Relaxed surfaces of Ca3Co8Ge8K2 (I4/mmm)

Miller indices refer to the conventional cell with roughly a = 4.0 Å, c = 48.9 Å. A slab's termination, or an adsorbate's site, needn't be the most stable one. Unless it was free, the lattice is the bulk crystal's, which may come from another functional.

A (001) slab (Ca3Co8Ge8K2), relaxed in r2SCAN+rVV10:
21
Lattice="3.9321 0 0 0 3.9321 0 0 0 36.9528" pbc="T T F"
K 0 0 7.828
Ge 1.966 1.966 9.607
Co 1.966 0 10.825
Co 0 1.966 10.825
Ge 0 0 12.013
Ca 1.966 1.966 13.369
Ge 0 0 14.708
Co 1.966 0 15.918
Co 0 1.966 15.918
Ge 1.966 1.966 17.135
Ca 0 0 18.476
Ge 1.966 1.966 19.818
Co 1.966 0 21.035
Co 0 1.966 21.035
Ge 0 0 22.245
Ca 1.966 1.966 23.584
Ge 0 0 24.94
Co 1.966 0 26.128
Co 0 1.966 26.128
Ge 1.966 1.966 27.345
K 0 0 29.124
